Relaxed structures from a DFT study of Ru(CH2CHCHCH2)(CO)2 adsorbed on Ru(0001)

They can include metastable forms and reference structures, such as a clean host or a free molecule. Learned potentials proposed many of the starting structures, and made any amorphous part.

A slab (C6H6O2Ru65), relaxed in rev-vdW-DF2 with the first 32 atoms held:
79
Lattice="10.8425 0 0 -5.4212 9.3898 0 0 0 25" pbc="T T F"
Ru 0 1.565 6
Ru 2.711 1.565 6
Ru 5.421 1.565 6
Ru 8.132 1.565 6
Ru -1.355 3.912 6
Ru 1.355 3.912 6
Ru 4.066 3.912 6
Ru 6.777 3.912 6
Ru -2.711 6.26 6
Ru 0 6.26 6
Ru 2.711 6.26 6
Ru 5.421 6.26 6
Ru -4.066 8.607 6
Ru -1.355 8.607 6
Ru 1.355 8.607 6
Ru 4.066 8.607 6
Ru 1.355 0.783 8.138
Ru 4.066 0.783 8.138
Ru 6.777 0.783 8.138
Ru 9.487 0.783 8.138
Ru 0 3.13 8.138
Ru 2.711 3.13 8.138
Ru 5.421 3.13 8.138
Ru 8.132 3.13 8.138
Ru -1.355 5.477 8.138
Ru 1.355 5.477 8.138
Ru 4.066 5.477 8.138
Ru 6.777 5.477 8.138
Ru -2.711 7.825 8.138
Ru 0 7.825 8.138
Ru 2.711 7.825 8.138
Ru 5.421 7.825 8.138
Ru -4.073 8.597 10.23
Ru 0.012 1.563 10.276
Ru 2.713 1.553 10.262
Ru 5.43 1.562 10.276
Ru 8.135 1.562 10.274
Ru -1.344 3.91 10.289
Ru 1.363 3.905 10.265
Ru 4.069 3.907 10.277
Ru 6.783 3.905 10.273
Ru -2.701 6.257 10.276
Ru 0.004 6.258 10.265
Ru 2.717 6.256 10.265
Ru 5.431 6.253 10.255
Ru -1.357 8.605 10.264
Ru 1.359 8.601 10.278
Ru 4.073 8.606 10.256
Ru 4.11 0.807 12.327
Ru 6.783 0.777 12.333
Ru 9.475 0.779 12.334
Ru -0.01 3.148 12.332
Ru 2.735 3.146 12.332
Ru 5.425 3.132 12.331
Ru 8.139 3.129 12.335
Ru -1.342 5.455 12.331
Ru 1.363 5.478 12.331
Ru 4.068 5.487 12.326
Ru 6.771 5.46 12.336
Ru 0.027 7.832 12.332
Ru 2.723 7.819 12.326
Ru 5.368 7.788 12.325
Ru 1.361 0.826 12.434
Ru -2.67 7.805 12.424
C 1.526 1.126 14.448
C -2.308 7.849 14.438
Ru -4.249 8.495 14.488
O 1.681 2.003 15.231
O -1.446 7.586 15.211
H 6.787 5.748 15.492
H 5.077 6.423 15.474
H 4.056 8.196 15.499
H 9.75 0.623 15.551
C 6.14 6.618 15.634
C 4.758 9.015 15.668
C -4.266 7.636 16.527
C -4.974 8.864 16.546
H 0.85 0.321 17.104
H -3.325 7.548 17.073

A slab (C6H6O2Ru65), relaxed in rev-vdW-DF2 with the first 32 atoms held:
79
Lattice="10.8425 0 0 -5.4212 9.3898 0 0 0 25" pbc="T T F"
Ru 0 1.565 6
Ru 2.711 1.565 6
Ru 5.421 1.565 6
Ru 8.132 1.565 6
Ru -1.355 3.912 6
Ru 1.355 3.912 6
Ru 4.066 3.912 6
Ru 6.777 3.912 6
Ru -2.711 6.26 6
Ru 0 6.26 6
Ru 2.711 6.26 6
Ru 5.421 6.26 6
Ru -4.066 8.607 6
Ru -1.355 8.607 6
Ru 1.355 8.607 6
Ru 4.066 8.607 6
Ru 1.355 0.783 8.138
Ru 4.066 0.783 8.138
Ru 6.777 0.783 8.138
Ru 9.487 0.783 8.138
Ru 0 3.13 8.138
Ru 2.711 3.13 8.138
Ru 5.421 3.13 8.138
Ru 8.132 3.13 8.138
Ru -1.355 5.477 8.138
Ru 1.355 5.477 8.138
Ru 4.066 5.477 8.138
Ru 6.777 5.477 8.138
Ru -2.711 7.825 8.138
Ru 0 7.825 8.138
Ru 2.711 7.825 8.138
Ru 5.421 7.825 8.138
Ru 8.126 1.561 10.25
Ru 4.066 8.614 10.244
Ru 0.005 1.567 10.263
Ru 2.722 1.56 10.283
Ru 5.427 1.557 10.273
Ru -1.342 3.907 10.261
Ru 1.362 3.901 10.273
Ru 4.07 3.91 10.271
Ru 6.788 3.91 10.274
Ru -2.704 6.26 10.262
Ru 0.003 6.253 10.26
Ru 2.726 6.27 10.278
Ru 5.42 6.261 10.264
Ru -4.057 8.596 10.273
Ru -1.352 8.604 10.28
Ru 1.37 8.598 10.279
Ru 1.367 0.788 12.345
Ru 4.068 0.784 12.332
Ru 6.768 0.824 12.324
Ru 9.485 0.832 12.32
Ru -0.003 3.134 12.324
Ru 2.724 3.126 12.325
Ru 5.43 3.128 12.328
Ru 8.146 3.118 12.32
Ru -1.386 5.45 12.322
Ru 4.091 5.421 12.328
Ru 6.792 5.445 12.322
Ru -2.671 7.822 12.33
Ru 1.356 5.461 12.35
Ru -0.008 7.818 12.354
Ru 5.484 7.77 12.428
Ru 2.692 7.785 12.473
C 1.34 7.055 14.071
H 1.231 5.95 14.329
H 0.332 7.542 14.317
C 5.717 7.52 14.348
Ru 4.356 9.122 14.519
C 2.423 7.646 14.875
H 7.004 0.252 14.995
C 0.166 0.98 15.185
O 6.104 6.968 15.326
H 3.063 6.921 15.393
C 2.346 8.973 15.418
O 0.844 1.751 15.727
C 8.671 0.091 16.375
H 8.536 1.113 16.731
H 3.774 8.807 17.06

A slab (C6H6O2Ru65), relaxed in rev-vdW-DF2 with the first 32 atoms held:
79
Lattice="10.8425 0 0 -5.4212 9.3898 0 0 0 25" pbc="T T F"
Ru 0 1.565 6
Ru 2.711 1.565 6
Ru 5.421 1.565 6
Ru 8.132 1.565 6
Ru -1.355 3.912 6
Ru 1.355 3.912 6
Ru 4.066 3.912 6
Ru 6.777 3.912 6
Ru -2.711 6.26 6
Ru 0 6.26 6
Ru 2.711 6.26 6
Ru 5.421 6.26 6
Ru -4.066 8.607 6
Ru -1.355 8.607 6
Ru 1.355 8.607 6
Ru 4.066 8.607 6
Ru 1.355 0.783 8.138
Ru 4.066 0.783 8.138
Ru 6.777 0.783 8.138
Ru 9.487 0.783 8.138
Ru 0 3.13 8.138
Ru 2.711 3.13 8.138
Ru 5.421 3.13 8.138
Ru 8.132 3.13 8.138
Ru -1.355 5.477 8.138
Ru 1.355 5.477 8.138
Ru 4.066 5.477 8.138
Ru 6.777 5.477 8.138
Ru -2.711 7.825 8.138
Ru 0 7.825 8.138
Ru 2.711 7.825 8.138
Ru 5.421 7.825 8.138
Ru 0.021 1.57 10.236
Ru 4.074 8.619 10.223
Ru 5.436 1.549 10.281
Ru 2.723 1.562 10.278
Ru 8.125 1.561 10.266
Ru -1.35 3.915 10.274
Ru 1.353 3.908 10.275
Ru 4.069 3.914 10.281
Ru 6.783 3.917 10.275
Ru -2.71 6.255 10.264
Ru 0.004 6.26 10.272
Ru 2.721 6.257 10.256
Ru 5.423 6.266 10.271
Ru -4.065 8.6 10.274
Ru -1.347 8.6 10.287
Ru 1.354 8.6 10.256
Ru 1.387 0.805 12.331
Ru 4.056 0.767 12.334
Ru 9.53 0.797 12.288
Ru 0.001 3.12 12.318
Ru 2.702 3.134 12.33
Ru 5.376 3.147 12.313
Ru 1.347 5.439 12.325
Ru 4.065 5.446 12.329
Ru -1.347 5.492 12.333
Ru 6.775 5.48 12.326
Ru -2.695 7.819 12.332
Ru -0.034 7.832 12.338
Ru 6.78 0.851 12.426
Ru 8.135 3.11 12.361
Ru 2.657 7.772 12.404
Ru 5.449 7.803 12.454
C 7.181 1.97 14.305
H 7.7 3.005 14.258
C 2.459 7.66 14.352
Ru 4.012 9.045 14.432
C 5.598 7.75 14.51
H 6.175 2.215 14.691
H -1.105 2.374 15.085
C 7.962 1.15 15.271
O 1.981 7.221 15.347
O 6.221 7.223 15.367
C 9.31 1.493 15.582
H 7.383 0.525 15.959
C 10.186 0.603 16.243
H 0.396 0.873 16.351
H 4.389 9.272 16.979

A slab (C6H6O2Ru65), relaxed in rev-vdW-DF2 with the first 32 atoms held:
79
Lattice="10.8425 0 0 -5.4212 9.3898 0 0 0 25" pbc="T T F"
Ru 0 1.565 6
Ru 2.711 1.565 6
Ru 5.421 1.565 6
Ru 8.132 1.565 6
Ru -1.355 3.912 6
Ru 1.355 3.912 6
Ru 4.066 3.912 6
Ru 6.777 3.912 6
Ru -2.711 6.26 6
Ru 0 6.26 6
Ru 2.711 6.26 6
Ru 5.421 6.26 6
Ru -4.066 8.607 6
Ru -1.355 8.607 6
Ru 1.355 8.607 6
Ru 4.066 8.607 6
Ru 1.355 0.783 8.138
Ru 4.066 0.783 8.138
Ru 6.777 0.783 8.138
Ru 9.487 0.783 8.138
Ru 0 3.13 8.138
Ru 2.711 3.13 8.138
Ru 5.421 3.13 8.138
Ru 8.132 3.13 8.138
Ru -1.355 5.477 8.138
Ru 1.355 5.477 8.138
Ru 4.066 5.477 8.138
Ru 6.777 5.477 8.138
Ru -2.711 7.825 8.138
Ru 0 7.825 8.138
Ru 2.711 7.825 8.138
Ru 5.421 7.825 8.138
Ru 6.775 3.901 10.246
Ru 5.425 6.267 10.247
Ru 4.043 8.61 10.237
Ru 2.72 1.549 10.273
Ru 0.012 1.563 10.265
Ru 5.423 1.56 10.272
Ru 8.144 1.559 10.271
Ru -1.344 3.908 10.274
Ru 1.359 3.906 10.261
Ru 4.08 3.921 10.277
Ru -2.704 6.251 10.27
Ru 0.007 6.258 10.288
Ru 2.724 6.254 10.271
Ru -4.06 8.604 10.27
Ru -1.35 8.599 10.274
Ru 1.359 8.598 10.277
Ru 1.36 0.803 12.329
Ru 4.078 0.767 12.328
Ru 6.785 0.78 12.332
Ru 9.494 0.775 12.319
Ru -0.018 3.093 12.322
Ru 5.459 3.093 12.324
Ru 8.133 3.095 12.316
Ru 0.029 7.849 12.327
Ru 2.702 7.864 12.32
Ru 5.415 7.89 12.312
Ru 2.706 3.115 12.352
Ru 6.791 5.417 12.356
Ru -1.313 5.459 12.365
Ru 1.369 5.474 12.351
Ru -2.737 7.849 12.414
Ru 4.108 5.455 12.458
C -2.924 6.167 13.902
C 2.759 4.679 14.087
H 2.625 3.577 14.339
H 1.808 5.223 14.382
O -1.905 5.735 14.495
Ru 6.245 7.098 14.53
C 3.965 5.202 14.725
H 3.275 7.232 14.962
H 4.67 4.455 15.106
C 4.051 6.52 15.277
C -3.856 8.614 15.299
O 2.006 0.169 15.813
C 4.972 6.94 16.262
H 5.537 6.182 16.823
H 4.763 7.861 16.808

A slab (C6H6O2Ru65), relaxed in rev-vdW-DF2 with the first 32 atoms held:
79
Lattice="10.8425 0 0 -5.4212 9.3898 0 0 0 25" pbc="T T F"
Ru 0 1.565 6
Ru 2.711 1.565 6
Ru 5.421 1.565 6
Ru 8.132 1.565 6
Ru -1.355 3.912 6
Ru 1.355 3.912 6
Ru 4.066 3.912 6
Ru 6.777 3.912 6
Ru -2.711 6.26 6
Ru 0 6.26 6
Ru 2.711 6.26 6
Ru 5.421 6.26 6
Ru -4.066 8.607 6
Ru -1.355 8.607 6
Ru 1.355 8.607 6
Ru 4.066 8.607 6
Ru 1.355 0.783 8.138
Ru 4.066 0.783 8.138
Ru 6.777 0.783 8.138
Ru 9.487 0.783 8.138
Ru 0 3.13 8.138
Ru 2.711 3.13 8.138
Ru 5.421 3.13 8.138
Ru 8.132 3.13 8.138
Ru -1.355 5.477 8.138
Ru 1.355 5.477 8.138
Ru 4.066 5.477 8.138
Ru 6.777 5.477 8.138
Ru -2.711 7.825 8.138
Ru 0 7.825 8.138
Ru 2.711 7.825 8.138
Ru 5.421 7.825 8.138
Ru 6.783 3.909 10.24
Ru 0.013 1.562 10.261
Ru 2.709 1.556 10.262
Ru 5.435 1.565 10.271
Ru 8.134 1.56 10.266
Ru -1.351 3.907 10.264
Ru 1.354 3.91 10.274
Ru 4.076 3.914 10.266
Ru 5.432 6.25 10.265
Ru -2.713 6.254 10.266
Ru 0.013 6.261 10.28
Ru 2.715 6.253 10.27
Ru -4.056 8.604 10.265
Ru -1.352 8.601 10.291
Ru 1.358 8.605 10.269
Ru 4.077 8.605 10.283
Ru 1.327 0.756 12.323
Ru 4.077 0.774 12.347
Ru 6.793 0.752 12.334
Ru 9.499 0.759 12.322
Ru 0.018 3.136 12.325
Ru -1.314 5.495 12.327
Ru 1.36 5.481 12.328
Ru 4.048 5.515 12.326
Ru -2.697 7.832 12.338
Ru 0.014 7.821 12.33
Ru 2.716 7.826 12.327
Ru 5.411 7.835 12.325
Ru 2.713 3.128 12.351
Ru 5.324 3.084 12.393
Ru 8.203 3.097 12.376
Ru 6.779 5.533 12.41
C 4.023 2.463 14.133
H 2.923 2.801 14.259
H 4.011 1.363 14.403
C 8.596 2.953 14.449
Ru 6.828 3.852 14.423
C 7.017 5.831 14.461
O -1.399 2.487 15.141
C 4.818 3.23 15.126
O -3.647 6.734 15.214
H 4.385 4.195 15.415
H 6.073 1.608 15.893
C 5.836 2.675 15.96
C 6.699 3.572 16.635
H 6.323 4.532 16.995
H 7.571 3.176 17.155
